Relaxed surfaces of Zr5TaC6 (C2/m)

Miller indices refer to the conventional cell with roughly a = 5.7 Å, b = 9.9 Å, c = 5.7 Å, beta = 109.5°. A slab's termination, or an adsorbate's site, needn't be the most stable one. Unless it was free, the lattice is the bulk crystal's, which may come from another functional.

A (10-1) slab (24 C, 4 Ta and 20 Zr atoms), relaxed in RPBE:
48
Lattice="6.6284 0 0 0 9.9428 0 0 0 22.136" pbc="T T F"
C 3.325 0 7.504
C 0.052 3.371 7.536
C 3.265 3.372 7.548
C 0.052 6.572 7.536
C 3.265 6.571 7.548
C 6.621 0 7.608
Zr 1.656 1.677 7.621
Zr 4.974 1.663 7.623
Zr 4.971 4.971 7.646
Zr 1.656 8.266 7.621
Zr 4.974 8.28 7.623
Ta 1.659 4.971 7.763
Ta 0.005 0 9.891
Zr 3.312 0 9.901
C 1.621 1.619 9.873
C 5.006 1.625 9.868
Zr 3.326 3.3 9.927
Zr 6.618 3.31 9.924
C 1.66 4.971 9.853
C 4.969 4.971 9.942
Zr 3.326 6.643 9.927
Zr 6.618 6.633 9.924
C 1.621 8.324 9.873
C 5.006 8.318 9.868
C 0.003 0 12.194
Zr 1.646 1.671 12.209
Zr 4.983 1.661 12.212
Zr 1.66 4.971 12.235
Ta 4.967 4.971 12.245
Zr 1.646 8.272 12.209
Zr 4.983 8.282 12.212
C 3.312 0 12.283
C 6.595 3.346 12.268
C 3.351 3.352 12.263
C 3.351 6.59 12.263
C 6.595 6.597 12.268
Ta 3.314 0 14.373
Zr 0.002 0 14.49
Zr 3.316 3.294 14.515
Zr 6.627 3.309 14.513
C 4.98 4.971 14.528
Zr 3.316 6.649 14.515
Zr 6.627 6.634 14.513
C 1.707 1.6 14.588
C 4.921 1.601 14.6
C 1.648 4.971 14.632
C 1.707 8.343 14.588
C 4.921 8.342 14.6

A (10-1) slab with H added as an adsorbate (24 C, 1 H, 4 Ta and 20 Zr atoms), relaxed in RPBE with the first 24 atoms held:
49
Lattice="6.6284 0 0 0 9.9428 0 0 0 22.136" pbc="T T F"
C 3.325 0 6.254
C 0.052 3.371 6.286
C 3.265 3.372 6.298
C 0.052 6.572 6.286
C 3.265 6.571 6.298
C 6.621 0 6.358
Zr 1.656 1.677 6.371
Zr 4.974 1.663 6.373
Zr 4.971 4.971 6.396
Zr 1.656 8.266 6.371
Zr 4.974 8.28 6.373
Ta 1.659 4.971 6.513
Ta 0.005 0 8.641
C 1.621 1.619 8.623
C 5.006 1.625 8.618
C 1.66 4.971 8.603
C 1.621 8.324 8.623
C 5.006 8.318 8.618
Zr 3.312 0 8.651
Zr 3.326 3.3 8.677
Zr 6.618 3.31 8.674
C 4.969 4.971 8.692
Zr 3.326 6.643 8.677
Zr 6.618 6.633 8.674
Zr 4.983 8.27 10.943
C 0.007 0.002 10.953
Zr 1.645 1.674 10.965
Zr 4.984 1.658 10.956
C 3.346 3.346 11.017
C 6.598 3.343 11.017
Zr 1.661 4.976 10.971
Ta 4.968 4.988 10.969
C 3.354 6.587 11.007
C 6.594 6.594 11.012
Zr 1.646 8.265 10.954
C 3.312 9.94 11.04
Ta 3.356 9.893 13.114
Zr 3.345 3.328 13.24
Zr 6.6 3.343 13.239
Zr 6.601 9.911 13.219
C 4.925 1.593 13.337
C 4.981 4.963 13.275
Zr 0.003 6.632 13.254
Zr 3.313 6.64 13.254
C 1.711 8.326 13.331
C 1.707 1.591 13.4
C 1.648 4.974 13.383
C 4.919 8.339 13.36
H 1.583 1.924 14.477

A (131) slab (24 C, 4 Ta and 20 Zr atoms), relaxed in RPBE:
48
Lattice="7.4111 0 0 -2.9655 8.8937 0 0 0 22.1376" pbc="T T F"
C 2.204 0.813 7.542
C 3.633 3.68 7.539
C 0.755 5.118 7.539
C 2.22 8.156 7.518
Zr 0.008 0.019 7.625
Zr 4.428 1.494 7.642
C -0.671 2.251 7.556
Zr -1.462 4.438 7.63
Zr 2.955 5.91 7.623
C -2.22 6.668 7.612
Zr -0.005 7.411 7.625
Ta 1.483 2.965 7.763
Zr 2.227 0.727 9.924
C 4.448 1.482 9.934
Zr 6.654 2.215 9.929
C 1.482 2.965 9.852
Zr 3.72 3.71 9.926
C -1.496 4.494 9.877
Zr 0.739 5.204 9.923
C 3.013 5.948 9.874
Ta 5.183 6.674 9.892
C -0.049 7.396 9.87
Zr 2.221 8.154 9.908
C 4.458 8.844 9.88
Zr 0.001 -0.001 12.23
Ta 4.45 1.479 12.246
Zr 1.483 2.95 12.215
Zr 5.914 4.444 12.212
Zr 2.979 5.939 12.209
C 5.185 6.672 12.204
Zr -0.005 7.427 12.213
C 2.271 0.758 12.267
C 6.62 2.206 12.264
C 3.719 3.66 12.261
C 0.741 5.189 12.285
C 2.21 8.203 12.257
Ta 0.739 5.188 14.374
Zr 2.227 0.743 14.513
C 4.443 1.486 14.526
Zr -0.732 2.244 14.515
Zr 3.685 3.716 14.507
Zr -2.205 6.66 14.495
Zr 2.214 8.134 14.512
C 1.468 3.035 14.599
C -1.411 4.474 14.598
C 2.894 5.903 14.581
C 0.019 7.341 14.596
C -2.963 8.891 14.62

A (131) slab with H added as an adsorbate (24 C, 1 H, 4 Ta and 20 Zr atoms), relaxed in RPBE with the first 24 atoms held:
49
Lattice="7.4111 0 0 -2.9655 8.8937 0 0 0 22.1376" pbc="T T F"
C 2.204 0.813 6.292
C -0.671 2.251 6.306
C 3.633 3.68 6.289
C 0.755 5.118 6.289
C 2.22 8.156 6.268
Zr 0.008 0.019 6.375
Zr 4.428 1.494 6.392
Zr -1.462 4.438 6.38
Zr 2.955 5.91 6.373
C -2.22 6.668 6.362
Zr -0.005 7.411 6.375
Ta 1.483 2.965 6.513
C 1.482 2.965 8.602
C -1.496 4.494 8.627
C 3.013 5.948 8.624
Ta 5.183 6.674 8.642
C -0.049 7.396 8.62
C 4.458 8.844 8.63
Zr 2.227 0.727 8.674
C 4.448 1.482 8.684
Zr 6.654 2.215 8.679
Zr 3.72 3.71 8.676
Zr 0.739 5.204 8.673
Zr 2.221 8.154 8.658
Zr 5.91 4.439 10.95
Zr 0.003 0.002 10.97
C 2.268 0.757 11.013
Ta 4.448 1.479 10.97
C 6.618 2.203 11.009
Zr 1.48 2.944 10.961
C 3.717 3.663 11.023
C 0.737 5.184 11.05
Zr 2.982 5.941 10.969
C 5.184 6.671 10.959
Zr -0.003 7.432 10.955
C 2.209 8.198 11.016
Ta 0.683 5.161 13.118
Zr 3.696 3.665 13.242
Zr -2.172 6.676 13.229
Zr 2.198 8.18 13.242
Zr 2.22 0.745 13.254
C 4.439 1.482 13.291
Zr -0.733 2.234 13.258
C 1.46 3.022 13.342
C -1.403 4.47 13.347
C -0.001 7.342 13.336
C 7.407 0.002 13.363
C 2.886 5.898 13.399
H 3.148 6.078 14.485
